Relaxed surfaces of MnCu3Ta2K6Se4S8 (Fddd)

Miller indices refer to the conventional cell with roughly a = 16.9 Å, b = 13.1 Å, c = 22.9 Å. A slab's termination, or an adsorbate's site, needn't be the most stable one. Unless it was free, the lattice is the bulk crystal's, which may come from another functional.

A (001) slab (6 Cu, 12 K, 2 Mn, 16 S, 8 Se and 4 Ta atoms, net moment 4 μB), relaxed in r2SCAN:
48
Lattice="10.7034 0 0 -2.5278 10.4006 0 0 0 24.6192" pbc="T T F"
K 6.858 0.847 7.984
K 2.581 4.353 7.984
K -1.896 7.8 8.036
S 10.367 0.67 8.105
S 3.466 1.069 8.134
S 5.973 4.132 8.134
S -0.928 4.53 8.105
Se 1.603 7.585 8.152
Se 5.309 8.016 8.152
Ta 1.551 0.882 9.368
Cu -0.632 2.6 9.387
Ta 7.889 4.318 9.368
Mn 3.456 7.8 9.437
Cu 5.689 6.041 9.462
Cu 1.223 9.56 9.462
S 8.122 2.448 10.66
S 1.318 2.752 10.66
S 7.663 6.167 10.702
S -0.751 9.434 10.702
Se 3.69 5.964 10.779
Se 3.222 9.637 10.779
K 4.72 2.6 10.971
K 0.305 6.131 11.11
K 6.607 9.47 11.11
K 1.569 0.931 13.51
K 7.871 4.269 13.51
K 3.456 7.8 13.648
Se 4.954 0.764 13.84
Se 4.486 4.437 13.84
S 8.927 0.966 13.917
S 0.513 4.234 13.917
S 6.858 7.649 13.959
S 0.054 7.952 13.959
Cu 6.953 0.841 15.158
Mn 4.72 2.6 15.182
Cu 2.487 4.36 15.158
Cu -1.896 7.8 15.233
Ta 0.287 6.082 15.251
Ta 6.625 9.519 15.251
Se 2.867 2.385 16.467
Se 6.573 2.815 16.467
S 9.103 5.87 16.514
S 2.202 6.269 16.485
S 4.709 9.332 16.485
S -2.192 9.73 16.514
K -0.632 2.6 16.584
K 5.595 6.048 16.635
K 1.317 9.553 16.635

A (011) slab (12 Cu, 24 K, 4 Mn, 32 S, 16 Se and 8 Ta atoms, net moment 8 μB), relaxed in r2SCAN:
96
Lattice="13.3016 0 0 0 16.8297 0 0 0 25.4996" pbc="T T F"
K 12.911 2.016 8.039
K 6.26 14.814 8.039
S 9.313 2.111 8.118
Se 2.772 3.473 8.058
K 12.928 7.518 8.12
S 9.301 7.655 8.102
S 2.651 9.174 8.102
K 6.277 9.312 8.12
Se 9.422 13.357 8.058
S 2.663 14.718 8.118
K 6.263 3.742 8.205
K 12.914 13.087 8.205
S 11.68 4.802 9.298
S 5.044 6.505 9.282
S 11.695 10.325 9.282
S 5.03 12.028 9.298
Se 5.086 0.828 9.359
Se 11.736 16.002 9.359
Cu 9.917 0.676 9.845
Mn 3.312 2.172 9.838
Ta 9.907 3.468 9.849
Cu 3.299 5.009 9.811
Ta 3.244 7.807 9.823
Ta 9.895 9.023 9.823
Cu 9.95 11.821 9.811
Ta 3.256 13.362 9.849
Mn 9.963 14.657 9.838
Cu 3.266 16.154 9.845
Cu 9.902 6.248 9.858
Cu 3.252 10.582 9.858
S 1.533 6.416 10.44
S 8.184 10.413 10.44
Se 1.539 0.872 10.455
S 8.185 4.82 10.512
S 1.534 12.01 10.512
Se 8.189 15.957 10.455
S 10.471 2.124 11.607
Se 3.884 3.512 11.594
S 10.434 7.7 11.601
S 3.783 9.129 11.601
Se 10.535 13.318 11.594
S 3.82 14.706 11.607
K 0.263 3.64 11.911
K 6.914 13.19 11.911
K 6.989 2.006 12.002
K 6.835 7.657 11.981
K 0.184 9.173 11.981
K 0.338 14.824 12.002
K 3.177 0.758 13.519
K 3.023 6.409 13.498
K 9.674 10.421 13.498
K 9.828 16.072 13.519
K 9.749 4.775 13.588
K 3.098 12.055 13.588
S 12.88 0.714 13.898
Se 6.128 4.903 13.906
S 12.843 6.291 13.893
S 6.193 10.539 13.893
Se 12.779 11.927 13.906
S 6.229 16.115 13.898
S 1.827 3.595 14.988
Se 8.474 7.543 15.044
Se 1.823 9.287 15.044
S 8.478 13.235 14.988
S 8.48 1.999 15.06
S 1.829 14.831 15.06
Cu 0.11 2.167 15.642
Cu 6.761 14.663 15.642
Ta 6.768 0.608 15.677
Cu 6.713 3.406 15.689
Ta 0.106 4.947 15.651
Mn 6.7 6.243 15.661
Cu 0.095 7.739 15.655
Cu 6.746 9.09 15.655
Mn 0.049 10.587 15.661
Ta 6.757 11.882 15.651
Cu 0.062 13.424 15.689
Ta 0.118 16.222 15.677
Se 4.927 7.587 16.14
Se 11.578 9.243 16.14
S 4.968 1.91 16.217
S 11.634 3.613 16.202
S 4.983 13.217 16.202
S 11.619 14.92 16.217
K 3.749 4.673 17.295
K 10.4 12.157 17.295
S 0.711 0.76 17.398
K 10.386 0.897 17.379
Se 7.241 4.942 17.442
S 0.699 6.304 17.382
S 7.35 10.526 17.382
Se 0.59 11.888 17.442
K 3.735 15.932 17.379
S 7.362 16.07 17.398
K 10.403 6.399 17.461
K 3.752 10.431 17.461

A (012) slab (18 Cu, 36 K, 6 Mn, 48 S, 24 Se and 12 Ta atoms, net moment 12 μB), relaxed in r2SCAN with the first 60 atoms held:
144
Lattice="16.8297 0 0 8.4148 17.5554 0 0 0 30.1331" pbc="T T F"
S 9.083 9.591 12.144
S 14.647 9.566 12.142
Se 20.254 9.551 12.128
K 21.692 17.159 12.71
K 16.175 17.091 12.77
K 10.519 17.189 12.814
K 14.726 12.937 12.971
K 9.07 13.036 13.015
K 20.382 12.967 13.074
S 2.182 3.005 13.642
S 7.747 2.979 13.64
Se 13.406 3.02 13.657
S 6.39 7.589 13.867
S 11.954 7.588 13.892
Se 17.613 7.577 13.85
Cu 4.944 9.428 13.979
Ta 7.74 9.428 13.979
Cu 10.519 9.428 13.979
Ta 13.297 9.428 13.979
Cu 16.093 9.428 13.979
Mn 18.933 9.428 13.979
S 6.39 11.267 14.092
S 11.954 11.268 14.067
Se 17.613 11.279 14.109
Se 13.406 15.837 14.302
S 7.747 15.877 14.319
S 19.012 15.852 14.317
K 9.07 5.821 14.944
K 3.552 5.889 14.885
K 14.726 5.919 14.988
K 10.519 1.667 15.145
K 4.862 1.697 15.249
K 16.175 1.766 15.189
S 9.083 9.265 15.815
S 14.647 9.29 15.817
Se 20.254 9.305 15.831
S 10.44 13.875 16.041
Se 16.046 13.863 16.024
S 21.705 13.873 16.066
S 13.29 -0.002 16.241
Ta 9.09 15.714 16.154
Cu 11.885 15.714 16.154
Mn 14.726 15.714 16.154
Cu 17.566 15.714 16.154
Ta 20.362 15.714 16.154
Cu 23.141 15.714 16.154
Se 7.632 0.009 16.283
S 10.44 17.552 16.266
S 6.233 4.582 16.491
Se 11.839 4.567 16.476
S 17.498 4.607 16.493
K 7.76 12.106 17.118
K 13.277 12.174 17.059
K 18.933 12.205 17.162
K 6.311 7.952 17.319
K 11.967 7.983 17.423
K 17.485 8.051 17.363
S 7.747 15.55 17.989
Se 13.406 15.59 18.005
S 19.012 15.575 17.991
Se 11.858 14.601 7.931
S 17.551 14.624 7.878
S 23.119 14.627 7.888
K 14.79 0.248 8.784
K 9.282 0.247 8.898
K 3.713 0.25 8.983
S 14.771 12.626 9.604
S 20.357 12.605 9.614
Se 9.2 12.651 9.621
Ta 16.159 14.454 9.646
Cu 7.681 14.516 9.721
Mn 10.523 14.499 9.717
Cu 18.94 14.469 9.712
Ta 21.716 14.452 9.652
Cu 13.369 14.51 9.765
S 14.858 16.327 9.819
S 20.397 16.312 9.796
Se 9.215 16.367 9.849
S 2.167 3.165 9.965
S 7.708 3.167 9.964
Se 13.382 3.23 9.953
K 17.587 11.177 10.699
K 12.019 11.252 10.656
K 6.337 11.222 10.754
K 18.909 6.424 11.011
K 7.578 6.421 11.124
K 13.151 6.392 11.194
S 17.472 14.3 11.528
S 23.025 14.333 11.541
Se 11.842 14.403 11.616
Se 16.033 1.282 11.725
S 4.875 1.272 11.815
S 10.451 1.284 11.768
Ta 3.522 3.105 11.795
Cu 6.301 3.102 11.816
Ta 9.074 3.102 11.786
Cu 11.875 3.132 11.806
Mn 14.715 3.133 11.787
Cu 17.562 3.12 11.795
S 4.85 4.966 11.896
S 10.385 4.973 11.91
Se 16.042 4.988 11.935
S 3.564 2.62 18.237
Se 9.203 2.598 18.198
S 14.859 2.613 18.223
Ta 4.893 4.482 18.338
Cu 7.682 4.466 18.338
Mn 10.53 4.453 18.346
Cu 13.369 4.455 18.327
Ta 16.171 4.485 18.347
Cu 18.944 4.484 18.318
S 3.54 6.314 18.319
Se 9.212 6.305 18.408
S 14.793 6.302 18.365
Se 21.818 10.739 18.517
S 10.634 10.809 18.592
S 16.188 10.842 18.605
K 12.093 1.194 18.939
K 0.837 1.165 19.009
K 6.336 1.163 19.122
K 10.492 13.92 19.379
K 16.073 13.965 19.434
K 21.641 13.89 19.478
S 6.248 4.422 20.168
Se 11.862 4.356 20.18
S 17.536 4.42 20.169
Se 7.614 8.775 20.284
S 13.262 8.83 20.337
S 18.801 8.815 20.315
Mn 6.306 10.642 20.416
Cu 9.149 10.626 20.412
Cu 20.291 10.632 20.368
Cu 14.72 10.673 20.421
Ta 11.943 10.689 20.481
Ta 17.5 10.688 20.487
Se 7.63 12.49 20.512
S 13.302 12.537 20.519
S 18.888 12.516 20.529
K 4.702 7.337 21.15
K 15.962 7.339 21.235
K 10.454 7.338 21.349
S 10.54 10.515 22.245
Se 21.802 10.541 22.202
S 16.109 10.518 22.255
